Relaxed point defects in SrCeO3 (Pnma)

Each is one defect in a periodic cell, named by the atoms that it adds and removes. Nearby atoms may have rearranged, and its site needn't be the most stable one. Unless it was free, the lattice is the bulk crystal's, which may come from another functional.

One interstitial H atom (Ce16HO48Sr16, charge +1), loosely relaxed in HSE06:
81
Lattice="0 0 12.0168 -6.172 -8.5992 6.0084 6.172 -8.5992 6.0084" pbc="T T T"
Sr -0.267 -2.211 3.081
O 1.257 -3.897 4.224
O -1.825 -3.793 4.796
O -0.299 -6.454 5.404
Ce -0.02 -8.597 6.019
Ce -0.017 -4.311 6.018
Sr -2.837 -6.458 6.1
Sr 3.352 -6.455 6.075
O 0.262 -2.17 6.639
O 1.785 -8.106 7.248
O 1.785 -4.806 7.249
O -4.393 -8.073 7.324
O 4.843 -8.121 7.692
O -1.335 -8.068 7.813
O -1.336 -4.833 7.811
O -2.809 -10.773 8.343
O 3.361 -10.752 8.393
Sr 0.3 -6.45 8.915
Ce 3.095 -12.885 9.031
Ce -3.104 -8.695 9.013
Ce 3.083 -8.605 8.998
Ce 3.083 -4.305 8.997
Sr -0.264 -10.758 9.094
Sr -0.266 -2.154 9.093
O 2.868 -6.454 9.625
O -3.653 -6.455 9.975
O 1.273 -9.091 10.237
O 1.272 -3.819 10.237
O 1.282 -12.404 10.255
O -4.844 -9.234 10.262
H -4.46 -6.457 10.54
O -1.798 -12.415 10.734
O -1.803 -9.133 10.751
O 4.393 -9.039 10.76
O -1.805 -3.782 10.755
O -0.219 -15.054 11.402
O -0.287 -6.456 11.37
Sr -3.348 -10.789 11.94
Sr 2.828 -10.686 11.912
Ce 0.003 -12.884 11.993
Ce -6.127 -8.62 12
Ce 0.015 -8.605 12.003
Ce 0.017 -4.308 12.005
Ce 0.004 -0.025 11.992
Sr 3.414 -6.458 12.078
Sr -2.691 -6.452 12.327
O 0.283 -10.75 12.641
O 0.279 -2.161 12.638
O 1.859 -8.13 13.204
O 1.859 -4.785 13.205
O 1.781 -13.438 13.333
O -4.328 -8.14 13.261
O -1.33 -13.387 13.699
O 4.925 -8.087 13.729
O -1.236 -8.125 13.798
O -1.235 -4.788 13.8
O -2.811 -10.758 14.403
O 3.361 -10.738 14.355
Sr 0.136 -15.052 14.75
Ce 3.067 -12.817 15.025
Ce -3.079 -8.624 15.041
Ce 3.098 -8.585 14.995
Sr 0.296 -6.459 14.979
Ce 3.099 -4.324 14.993
Sr -0.267 -10.699 15.096
O -3.329 -6.453 15.619
O 2.858 -6.454 15.62
O 1.25 -9.009 16.237
O 1.327 -12.273 16.27
O -4.895 -9.105 16.26
O 4.371 -9.098 16.744
O -1.78 -12.468 16.766
O -1.826 -9.115 16.811
O -0.004 -15.054 17.279
Sr -3.346 -10.817 17.916
Sr 2.822 -10.726 17.947
Ce 0.043 -12.889 18.008
O 0.262 -10.74 18.652
O 1.845 -13.364 19.268
O -1.247 -13.429 19.734
Sr 0.291 -15.058 20.938

One interstitial H atom (Ce16HO48Sr16, charge -1), loosely relaxed in HSE06:
81
Lattice="0 0 12.0168 -6.172 -8.5992 6.0084 6.172 -8.5992 6.0084" pbc="T T T"
Sr -0.245 -2.125 3.083
O 1.226 -3.844 4.216
O -1.862 -3.872 4.804
O -0.38 -6.508 5.455
Ce -6.146 -8.563 6.029
Sr -2.983 -6.3 5.997
Ce -0.016 -4.312 6.013
Ce -0.141 -8.616 6.101
Sr 3.357 -6.504 6.086
H -2.385 -8.585 6.627
O 0.255 -2.175 6.623
O 1.887 -8.211 7.184
O 1.794 -4.856 7.222
O -4.566 -7.876 7.363
O 4.871 -8.089 7.758
O -1.264 -4.763 7.79
O -0.836 -8.318 8.238
O 3.371 -10.763 8.355
O -2.829 -10.731 8.389
Ce -2.973 -8.55 8.881
Ce 3.08 -8.605 8.99
Sr 0.326 -6.35 8.974
Sr -0.258 -10.684 9.116
Sr -0.267 -2.086 9.094
O -3.262 -6.426 9.591
O 2.824 -6.443 9.628
O 1.279 -12.43 10.234
O -4.856 -9.07 10.241
O 1.254 -3.804 10.202
O 1.37 -9.139 10.335
O 4.401 -9.127 10.737
O -1.832 -12.367 10.755
O -1.851 -9.024 10.838
O -1.801 -3.734 10.79
O -0.236 -15.009 11.345
O -0.24 -6.394 11.392
Sr 2.795 -10.751 11.924
Sr -3.38 -10.69 11.853
Ce -0.031 -12.868 11.994
Ce -6.158 -8.613 11.98
Ce -0.004 -8.574 11.993
Ce 0.013 -4.257 12.02
Sr -2.796 -6.508 12.063
Sr 3.362 -6.438 12.082
O 0.239 -10.724 12.615
O 0.336 -2.115 12.663
O -4.348 -8.148 13.235
O 1.857 -4.758 13.217
O 1.81 -13.255 13.252
O 1.8 -8.075 13.274
O -1.273 -8.035 13.729
O -1.272 -13.411 13.758
O 4.917 -8.137 13.777
O -1.216 -4.759 13.809
O -2.834 -10.787 14.294
O 3.34 -10.724 14.401
Sr 0.281 -15.051 14.938
Ce -3.077 -12.888 14.978
Ce 3.106 -12.864 15.036
Ce -3.037 -8.635 14.979
Ce 3.068 -8.575 15.03
Sr 0.252 -6.467 14.981
Ce -3.076 -4.293 14.978
Sr -0.207 -10.746 15.096
O -3.33 -6.449 15.593
O 2.803 -6.42 15.653
O 1.278 -12.415 16.273
O -4.824 -9.074 16.298
O 1.309 -9.062 16.3
O -1.637 -9.283 16.486
O -1.824 -12.463 16.777
O 4.385 -9.037 16.78
O -0.259 -15.06 17.401
Sr -3.3 -10.741 17.891
Sr 2.765 -10.637 17.927
Ce 0.001 -12.913 18.025
O 0.206 -10.761 18.655
O 1.82 -13.424 19.237
O -1.274 -13.419 19.782
Sr 0.303 -15.068 20.917
Ce -3.087 -12.89 21.013

One Sr vacancy (Ce16O48Sr15), relaxed in r2SCAN:
79
Lattice="0 0 12.0168 -6.172 8.5992 6.0084 0 -17.1983 -12.0168" pbc="T T T"
O -1.844 -12.438 -7.244
O -0.305 -15.049 -6.202
Sr -3.407 -10.713 -6.053
Ce -0.021 -8.598 -5.957
O -4.199 -8.25 -4.996
O -1.273 -8.122 -4.203
O -1.175 -13.215 -4.133
O -2.838 -10.72 -3.598
Ce -3.055 -12.861 -3.009
Ce -3.176 -8.547 -3.004
Ce -3.176 -4.352 -3.004
Sr -0.321 -10.752 -2.939
O -3.097 -6.449 -2.302
O -4.874 -9.267 -1.754
O -4.874 -3.631 -1.754
O -1.808 -9.101 -1.235
O -1.808 -3.798 -1.235
O -1.876 -12.526 -1.078
O -0.1 -15.049 -0.845
O -0.249 -6.449 -0.51
Sr -3.36 -10.745 -0.084
Sr -3.36 -2.153 -0.084
Ce -0.001 -8.656 0.001
Ce -6.156 -8.611 -0.045
Ce -6.156 -4.288 -0.045
Ce -0.001 -4.243 0.001
Sr -2.733 -6.449 0.132
O -5.891 -2.133 0.649
O -4.256 -8.179 1.167
O -4.256 -4.72 1.167
O -4.371 0.526 1.287
O -1.412 -14.313 1.67
O -1.412 1.414 1.67
O -1.203 -8.19 1.844
O -1.203 -4.709 1.844
O -2.707 -10.892 2.334
O -2.707 -2.007 2.334
Sr -5.836 -6.449 2.739
Ce -3.094 -8.654 2.994
Ce -3.094 -4.245 2.994
Sr -6.044 2.15 3.017
Sr -0.258 -10.605 3.128
Sr -0.258 -2.293 3.128
Ce -3.118 0.091 3.051
Ce -3.118 4.209 3.051
O -3.3 -6.449 3.539
O -3.559 2.15 3.823
O -4.942 -9.102 4.205
O -4.942 -3.796 4.205
O -4.903 -0.555 4.219
O -4.903 4.854 4.219
O -1.831 -9.117 4.767
O -1.831 -3.782 4.767
O -1.844 -0.461 4.772
O -0.252 -6.449 5.379
Ce -6.133 -8.485 5.998
Sr -2.792 -6.449 6.009
Ce -6.133 -4.414 5.998
Sr -3.407 -2.186 5.963
Ce -0.021 -4.301 6.06
Sr -2.831 2.15 6.179
O -5.97 -2.253 6.674
O -5.97 6.552 6.674
O -4.199 -4.649 7.02
O -4.302 0.368 7.18
O -4.302 3.931 7.18
O -1.273 -4.777 7.814
O -1.175 0.316 7.883
O -2.838 -2.179 8.419
Sr -5.896 2.15 8.947
Ce -3.055 -0.038 9.008
Sr -0.321 -2.147 9.078
O -3.346 2.15 9.434
O -4.906 -0.378 10.266
O -4.906 4.678 10.266
O -1.876 -0.372 10.939
Sr -3.026 2.15 11.914
O -5.891 6.432 12.666
O -4.371 3.773 13.304
